Relaxed structures: P41212 SiO2(001) on R-3m Bi2Se3(0001)

3 cells of SiO2(001) on 5 of Bi2Se3(0001), with [110] along [10-10]; the film is strained by +2.5% and −1.3% in the plane and −0.5% along its normal. The learned potential PET-MAD placed the film on the substrate, for up to three pairs of terminations. DFT then relaxed up to 6 Å on each side of the interface, with the rest of the substrate held and the rest of the film rigid, and the same atoms of each slab alone.

The strained slab of P41212 SiO2(001) alone (66 O and 33 Si atoms), relaxed in r2SCAN+rVV10:
99
Lattice="0 7.1838 0 -10.3689 -3.5919 0 0 0 33.6" pbc="T T F"
O -8.601 0.153 7.842
O -1.299 0.644 8.352
Si -2.568 1.225 8.931
O -8.112 -2.344 9.021
Si -7.839 -0.759 9.011
Si -9.47 0.961 9.013
O -3.966 0.488 9.114
O -0.676 4.218 9.068
O -6.244 -0.635 9.183
O -9.305 2.546 9.155
O -2.777 2.707 9.506
Si -8.806 3.794 10.044
Si -5.2 0.164 10.113
O -8.648 0.105 10.173
Si -1.755 3.778 10.182
O -5.939 1.468 10.68
O -2.64 5.011 10.694
O -9.907 -2.531 10.857
O -7.834 3.189 11.191
O -4.615 -0.653 11.38
O -1.061 3.094 11.464
Si -6.694 2.274 11.857
Si -3.275 5.812 11.943
Si -10.217 -1.425 11.996
O -9.061 -0.478 12.548
O -2.175 -0.297 12.453
O -5.607 3.288 12.474
O -7.246 1.314 13.049
O -3.675 4.877 13.194
O -0.3 1.351 13.306
Si -8.115 0.105 13.698
Si -1.203 0.105 13.698
Si -4.659 3.697 13.698
O -7.204 -1.147 14.152
O -3.748 2.445 14.152
O -0.292 6.037 14.152
O -9.014 0.572 14.954
O -2.102 0.572 14.954
O -5.558 4.164 14.954
Si -6.785 -2.074 15.404
Si -10.241 1.518 15.404
Si -3.329 1.518 15.404
O -4.545 0.555 15.849
O -8.002 4.147 15.849
O -1.089 4.147 15.849
O -6.373 -1.145 16.657
O -9.83 2.447 16.657
O -2.917 2.447 16.657
Si -5.442 0.094 17.11
Si -8.899 3.686 17.11
Si -1.986 3.686 17.11
O -9.811 -2.248 17.566
O -6.354 1.343 17.566
O -2.898 4.935 17.566
O -4.545 -0.376 18.366
O -8.001 3.216 18.366
O -1.089 3.216 18.366
Si -10.229 -1.319 18.817
Si -6.773 2.273 18.817
Si -3.316 5.865 18.817
O -9.014 -0.354 19.26
O -2.102 -0.354 19.26
O -5.558 3.238 19.26
O -7.182 1.344 20.071
O -0.27 1.344 20.071
O -3.726 4.936 20.071
Si -8.115 0.105 20.52
Si -1.203 0.105 20.52
Si -4.659 3.697 20.52
O -7.204 -1.147 20.974
O -3.748 2.445 20.974
O -0.292 6.037 20.974
O -9.013 0.57 21.78
O -2.1 0.57 21.78
O -5.556 4.162 21.78
Si -6.779 -2.067 22.227
Si -10.235 1.525 22.227
Si -3.322 1.525 22.227
O -4.545 0.588 22.698
O -8.002 4.18 22.698
O -1.089 4.18 22.698
O -6.345 -1.143 23.477
O -9.802 2.449 23.477
O -2.889 2.449 23.477
Si -5.424 0.097 23.954
Si -8.88 3.689 23.954
Si -1.968 3.689 23.954
O -9.774 -2.243 24.446
O -6.317 1.349 24.446
O -2.861 4.941 24.446
O -4.52 -0.446 25.183
O -7.976 3.146 25.183
O -1.064 3.146 25.183
Si -7.487 1.65 25.514
Si -0.575 1.65 25.514
Si -4.031 5.242 25.514
O -8.074 0.647 26.476
O -1.161 0.647 26.476
O -4.618 4.239 26.476

The interface (30 Bi, 66 O, 45 Se and 33 Si atoms), relaxed in r2SCAN+rVV10:
174
Lattice="0 7.1838 0 -10.3689 -3.5919 0 0 0 60.48" pbc="T T F"
Se -10.361 -3.585 7.092
Se -8.287 0.007 7.092
Se -4.139 0.007 7.092
Se -6.213 3.599 7.092
Se -2.066 3.599 7.092
Bi -8.289 -2.388 8.631
Bi -10.363 1.204 8.631
Bi -6.215 1.204 8.631
Bi -2.067 1.204 8.631
Bi -4.141 4.795 8.631
Se -10.364 -1.194 10.567
Se -6.216 -1.194 10.567
Se -8.29 2.398 10.567
Se -4.143 2.398 10.567
Se -2.069 5.99 10.567
Bi -8.295 0 12.486
Bi -4.148 0 12.486
Bi 0 0 12.486
Bi -6.221 3.592 12.486
Bi -2.074 3.592 12.486
Se -8.295 -2.395 14.045
Se -6.221 1.197 14.045
Se -2.074 1.197 14.045
Se -4.148 4.789 14.045
Se 0 4.789 14.045
Se -6.221 -1.197 16.792
Se -8.295 2.395 16.792
Se -4.148 2.395 16.792
Se 0 2.395 16.792
Se -2.074 5.986 16.792
Bi -8.295 0 18.351
Bi -4.148 0 18.351
Bi 0 0 18.351
Bi -6.221 3.592 18.351
Bi -2.074 3.592 18.351
Se -8.295 -2.395 20.286
Se -6.221 1.197 20.286
Se -2.074 1.197 20.286
Se -4.148 4.789 20.286
Se 0 4.789 20.286
Bi -6.221 -1.197 22.221
Bi -8.295 2.395 22.221
Bi -4.148 2.395 22.221
Bi 0 2.395 22.221
Bi -2.074 5.986 22.221
Se -8.295 0 23.78
Se -4.148 0 23.78
Se 0 0 23.78
Se -6.221 3.592 23.78
Se -2.074 3.592 23.78
Se -8.295 -2.395 26.527
Se -6.221 1.197 26.527
Se -2.074 1.197 26.527
Se -4.148 4.789 26.527
Se 0 4.789 26.527
Bi -6.221 -1.197 28.086
Bi -8.295 2.395 28.086
Bi -4.148 2.395 28.086
Bi 0 2.395 28.086
Bi -2.074 5.986 28.086
Se -10.313 3.488 29.938
Se -6.148 3.648 29.985
Se -2.091 3.62 30.026
Se -4.331 -0.155 30.051
Se -8.384 0.018 30.098
Bi -2.139 1.268 31.369
Bi -8.245 -2.314 31.629
Bi -6.117 1.258 31.79
Se -0.173 1.888 33.112
Se -3.962 2.051 33.368
Bi -4.471 4.825 33.358
Bi -9.964 0.913 33.491
Se -6.809 -0.798 33.553
Se -7.636 2.77 33.97
Se -2.092 6.332 34.172
O -9.548 -0.173 35.206
O -5.099 4.313 35.318
Si -6.399 3.524 35.829
O -1.246 1.585 36.144
Si -2.329 0.367 36.164
Si -0.172 2.84 36.339
O -3.831 0.917 36.433
O -7.477 4.498 36.551
O -0.994 4.177 36.694
O -5.989 2.342 36.865
O -2.128 -0.738 37.329
O -9.537 -1.199 37.512
Si -4.954 1.3 37.555
Si -8.437 -2.336 37.802
Si -1.668 5.001 37.883
O -5.819 0.033 38.087
O -9.289 3.522 38.17
O -2.797 3.991 38.419
O -4.21 1.901 38.869
O -7.545 -1.782 39.022
O -0.681 5.33 39.109
Si -6.314 -0.801 39.392
Si -9.826 2.719 39.456
Si -3.021 2.803 39.499
O -8.634 1.759 39.913
O -1.761 1.847 39.897
O -5.117 5.408 39.872
O -10.249 -3.455 40.644
O -6.75 0.156 40.625
O -3.428 3.593 40.841
Si -7.729 1.342 41.153
Si -0.816 1.342 41.153
Si -4.272 4.934 41.153
O -10.274 -0.998 41.607
O -3.361 -0.998 41.607
O -6.817 2.594 41.607
O -8.628 0.875 42.409
O -1.715 0.875 42.409
O -5.171 4.466 42.409
Si -9.855 -0.071 42.858
Si -2.942 -0.071 42.858
Si -6.398 3.521 42.858
O -4.159 0.891 43.304
O -7.615 4.483 43.304
O -0.702 4.483 43.304
O -9.443 -1 44.112
O -5.987 2.591 44.112
O -2.53 6.183 44.112
Si -8.512 -2.239 44.565
Si -5.056 1.353 44.565
Si -1.599 4.945 44.565
O -5.968 0.103 45.02
O -9.424 3.695 45.02
O -2.511 3.695 45.02
O -7.614 -1.769 45.821
O -4.158 1.823 45.821
O -0.702 5.414 45.821
Si -6.386 -0.827 46.271
Si -9.842 2.765 46.271
Si -2.93 2.765 46.271
O -5.171 -1.791 46.715
O -8.627 1.801 46.715
O -1.715 1.801 46.715
O -10.252 -3.489 47.526
O -6.796 0.103 47.526
O -3.339 3.695 47.526
Si -7.729 1.342 47.975
Si -0.816 1.342 47.975
Si -4.272 4.934 47.975
O -10.274 -0.998 48.429
O -3.361 -0.998 48.429
O -6.817 2.594 48.429
O -8.638 0.893 49.234
O -1.725 0.893 49.234
O -5.182 4.485 49.234
Si -9.854 -0.073 49.68
Si -2.942 -0.073 49.68
Si -6.398 3.519 49.68
O -4.183 0.861 50.119
O -7.64 4.453 50.119
O -0.727 4.453 50.119
O -9.408 -0.976 50.94
O -5.952 2.616 50.94
O -2.495 6.208 50.94
Si -8.502 -2.223 51.394
Si -5.045 1.369 51.394
Si -1.589 4.961 51.394
O -6.015 0.17 51.879
O -9.472 3.761 51.879
O -2.559 3.761 51.879
O -7.494 -1.811 52.59
O -4.037 1.781 52.59
O -0.581 5.373 52.59
Si -6.038 -1.168 52.768
Si -9.494 2.424 52.768
Si -2.582 2.424 52.768
O -8.324 1.803 53.497
O -1.411 1.803 53.497
O -4.867 5.395 53.497

The strained slab of P41212 SiO2(001) alone (66 O and 33 Si atoms), relaxed in r2SCAN+rVV10:
99
Lattice="0 7.1838 0 -10.3689 -3.5919 0 0 0 32" pbc="T T F"
O -10.107 -1.327 6.59
Si -0.227 2.59 7.986
O -4.699 4.514 8.065
O -0.889 4.057 8.38
O -1.486 1.474 8.492
Si -5.999 3.892 8.522
Si -2.578 0.409 8.632
O -4.096 0.833 8.579
O -7.434 4.567 8.62
O -2.35 6.106 9.017
O -6.132 2.411 9.154
O -9.582 -1.172 9.295
Si -1.613 4.752 9.599
Si -5.154 1.276 9.748
Si -8.557 -2.288 9.754
O -9.339 3.538 10.149
O -6.019 0.011 10.209
O -2.676 3.735 10.268
O -0.724 5.314 10.832
O -4.288 1.819 10.999
O -7.75 -1.784 11.074
Si -9.903 2.663 11.371
Si -6.479 -0.89 11.474
Si -3.035 2.74 11.471
O -8.736 1.68 11.897
O -1.842 1.734 11.89
O -5.27 5.291 11.877
O -0.025 0.019 12.601
O -6.837 0.052 12.73
O -3.436 3.6 12.768
Si -7.829 1.258 13.147
Si -0.917 1.258 13.147
Si -4.373 4.85 13.147
O -3.462 -1.082 13.601
O -6.918 2.51 13.601
O -0.005 2.51 13.601
O -8.728 0.791 14.403
O -1.816 0.791 14.403
O -5.272 4.383 14.403
Si -9.955 -0.154 14.852
Si -3.043 -0.154 14.852
Si -6.499 3.438 14.852
O -4.259 0.808 15.298
O -7.715 4.4 15.298
O -0.803 4.4 15.298
O -9.543 -1.084 16.106
O -6.087 2.508 16.106
O -2.631 6.1 16.106
Si -8.613 -2.322 16.558
Si -5.156 1.27 16.558
Si -1.7 4.862 16.558
O -6.068 0.02 17.014
O -9.525 3.612 17.014
O -2.612 3.612 17.014
O -7.715 -1.853 17.815
O -4.259 1.739 17.815
O -0.802 5.331 17.815
Si -6.487 -0.91 18.265
Si -9.943 2.682 18.265
Si -3.03 2.682 18.265
O -8.728 1.717 18.709
O -1.815 1.717 18.709
O -5.272 5.309 18.709
O -10.353 -3.572 19.52
O -6.896 0.02 19.52
O -3.44 3.611 19.52
Si -7.829 1.258 19.969
Si -0.917 1.258 19.969
Si -4.373 4.85 19.969
O -3.462 -1.082 20.423
O -6.918 2.51 20.423
O -0.005 2.51 20.423
O -8.739 0.809 21.228
O -1.826 0.809 21.228
O -5.282 4.401 21.228
Si -9.955 -0.156 21.674
Si -3.042 -0.156 21.674
Si -6.499 3.436 21.674
O -4.284 0.778 22.113
O -7.74 4.369 22.113
O -0.828 4.369 22.113
O -9.508 -1.059 22.934
O -6.052 2.533 22.934
O -2.596 6.125 22.934
Si -8.602 -2.307 23.388
Si -5.146 1.285 23.388
Si -1.69 4.877 23.388
O -6.116 0.086 23.873
O -9.572 3.678 23.873
O -2.66 3.678 23.873
O -7.594 -1.894 24.584
O -4.138 1.697 24.584
O -0.682 5.289 24.584
Si -6.138 -1.251 24.762
Si -9.595 2.341 24.762
Si -2.682 2.341 24.762
O -8.424 1.72 25.491
O -1.512 1.72 25.491
O -4.968 5.312 25.491
